Relaxed crystal structures

FeO (P42/m), relaxed in r2SCAN+U:
{"group": "P4_2/m", "cell": {"a": 5.625, "c": 5.765}, "sites": [["Fe", "2e", 0, 0, 0.25], ["Fe", "2c", 0, 0.5, 0], ["Fe", "4j", 0.4711, 0.2474, 0], ["O", "8k", 0.1944, 0.3056, 0.2327]]}
